Relaxed point defects in MgTiO3 (R-3)

Each is one defect in a periodic cell, named by the atoms that it adds and removes. Nearby atoms may have rearranged, and its site needn't be the most stable one. Unless it was free, the lattice is the bulk crystal's, which may come from another functional.

Mg in place of one Ti atom (Mg39O114Ti37, charge -2), relaxed in r2SCAN:
190
Lattice="7.5806 10.2122 4.6261 12.6343 -1.4589 -4.6261 -5.0537 11.6711 -4.6261" pbc="T T T"
O 8.298 8.539 -8.052
O 5.773 10.427 -8.052
O 8.671 11.67 -8.052
Mg 7.581 10.212 -7.242
Ti 7.6 7.402 -6.66
Ti 5.137 11.6 -6.66
Ti 10.004 11.634 -6.66
O 6.576 5.916 -5.86
O 11.803 11.49 -5.86
O 4.362 13.23 -5.86
O 9.417 4.441 -5.815
O 11.662 5.911 -5.817
O 4.2 7.133 -5.812
O 9.271 7.105 -5.811
O 1.815 8.828 -5.817
O 6.859 8.8 -5.763
O 11.937 8.825 -5.812
O 4.044 10.301 -5.811
O 9.164 10.293 -5.763
O 1.665 11.507 -5.815
O 6.718 11.543 -5.763
O 9.426 13.23 -5.811
O 6.604 14.679 -5.812
O 11.66 14.688 -5.815
O 9.264 15.897 -5.817
Mg 7.571 4.406 -4.943
Mg 12.632 4.368 -4.905
Mg 10.106 8.743 -4.915
Mg -0.007 8.76 -4.905
Mg 5.045 8.76 -4.915
Mg 2.556 13.123 -4.943
Mg 7.59 13.134 -4.915
Mg 12.614 13.108 -4.943
Mg 10.116 17.509 -4.905
Mg 5.063 5.841 -4.351
Mg 7.58 10.212 -4.389
Mg 12.624 10.218 -4.351
Mg 5.054 14.578 -4.351
Mg 12.665 1.432 -4.302
Mg 10.113 5.824 -4.332
Mg -2.566 10.199 -4.302
Mg 2.514 10.213 -4.332
Mg 10.114 14.599 -4.332
Mg 12.642 19.005 -4.302
O 8.494 -0.053 -3.435
O 10.817 1.393 -3.446
O 8.422 3.102 -3.437
O 13.492 3.094 -3.425
O 6.036 4.295 -3.433
O 11.097 4.29 -3.409
O 3.227 5.76 -3.428
O 8.274 5.763 -3.428
O 13.337 5.762 -3.425
O 0.848 7.452 -3.425
O 5.887 7.454 -3.404
O 10.948 7.456 -3.416
O -1.54 8.652 -3.425
O 3.51 8.674 -3.415
O 8.566 8.673 -3.409
O 13.613 8.669 -3.427
O 0.693 10.128 -3.409
O 5.755 10.128 -3.409
O 10.815 10.124 -3.404
O -1.676 11.819 -3.446
O 3.38 11.836 -3.428
O 8.421 11.835 -3.409
O 13.477 11.833 -3.433
O 1.002 13.038 -3.437
O 11.087 13.038 -3.428
O 6.039 13.058 -3.404
O 3.228 14.508 -3.433
O 8.284 14.507 -3.416
O 13.317 14.496 -3.437
O -1.766 14.554 -3.435
O 16.014 16.136 -3.435
O 5.901 16.208 -3.428
O 10.951 16.219 -3.409
O 8.557 17.422 -3.425
O 13.6 17.425 -3.445
O 10.789 18.891 -3.425
Ti 5.055 2.923 -2.623
Ti 10.097 2.879 -2.61
Ti 15.181 2.894 -2.618
Ti -2.558 7.289 -2.618
Ti 2.523 7.299 -2.616
Ti 7.577 7.299 -2.621
Ti 12.632 7.289 -2.616
Ti -0.029 11.699 -2.61
Ti 5.059 11.672 -2.621
Ti 10.105 11.665 -2.621
Ti 15.156 11.67 -2.623
Ti 2.531 16.044 -2.623
Ti 7.586 16.049 -2.616
Ti 12.673 16.059 -2.61
Ti 10.118 20.454 -2.618
Ti 5.046 -0.006 -2.001
Ti 2.533 4.381 -2.007
Ti 7.591 4.381 -2.013
Ti 12.638 4.369 -2.004
Ti -0.009 8.753 -2.004
Ti 5.056 8.755 -2
Ti 10.105 8.754 -2
Ti 15.154 8.756 -2.007
Ti 2.525 13.118 -2.013
Ti 7.581 13.127 -2
Ti 12.625 13.137 -2.013
Ti 17.697 13.126 -2.001
Ti -0.001 17.516 -2.001
Ti 5.054 17.499 -2.007
Ti 10.112 17.514 -2.004
O 4.353 1.546 -1.204
O 1.552 3.008 -1.212
O 6.601 3.003 -1.208
O -0.838 4.204 -1.198
O 4.219 4.221 -1.209
O 9.257 4.227 -1.195
O 1.832 5.916 -1.195
O 6.884 5.919 -1.198
O 11.94 5.92 -1.197
O 16.993 5.926 -1.198
O 4.069 7.381 -1.191
O 9.121 7.378 -1.192
O 14.175 7.382 -1.195
O 1.684 8.582 -1.197
O 6.736 8.589 -1.189
O 11.787 8.587 -1.191
O 16.833 8.594 -1.212
O 4.356 10.295 -1.192
O 9.408 10.292 -1.189
O 14.449 10.297 -1.209
O 1.559 11.753 -1.195
O 6.597 11.755 -1.189
O 11.647 11.755 -1.198
O 16.699 11.75 -1.204
O 4.211 12.962 -1.198
O 9.264 12.963 -1.192
O 14.314 12.969 -1.208
O 1.827 14.665 -1.208
O 6.885 14.668 -1.191
O 11.925 14.657 -1.194
O 4.073 16.118 -1.209
O 9.117 16.134 -1.197
O 1.689 17.34 -1.204
O 6.733 17.338 -1.195
O 4.356 19.034 -1.212
O 6.586 20.507 -1.198
Mg 2.524 1.466 -0.266
Mg 5.054 5.839 -0.285
Mg 10.114 5.835 -0.291
Mg 2.523 10.207 -0.291
Mg 7.58 10.212 -0.28
Mg 12.631 10.211 -0.285
Mg 17.684 10.206 -0.266
Mg 5.056 14.587 -0.285
Mg 10.105 14.595 -0.291
Mg 2.534 18.965 -0.266
Mg 5.078 2.918 0.285
Mg 2.528 7.291 0.298
Mg 7.583 7.292 0.294
Mg 12.636 7.298 0.298
Mg 5.05 11.67 0.294
Mg 10.108 11.675 0.294
Mg 15.148 11.692 0.285
Mg 2.514 16.026 0.285
Mg 7.576 16.048 0.298
O 5.908 4.55 1.194
O 8.569 5.749 1.198
O 3.524 5.763 1.21
O 5.757 7.223 1.202
O 10.805 7.211 1.199
O 3.369 8.92 1.199
O 8.422 8.917 1.204
O 13.462 8.923 1.21
O 6.038 10.131 1.204
O 11.081 10.128 1.202
O 3.221 11.588 1.198
O 8.281 11.589 1.204
O 13.32 11.595 1.194
O 5.903 13.286 1.202
O 10.951 13.3 1.198
O 3.513 14.491 1.194
O 8.568 14.505 1.199
O 5.756 15.95 1.21
Ti 10.104 8.75 2.016
Ti 5.052 8.758 2.016
Ti 7.586 13.129 2.016
Ti 7.581 10.212 2.638
O 6.591 8.842 3.428
O 9.262 10.04 3.428
O 6.889 11.754 3.428
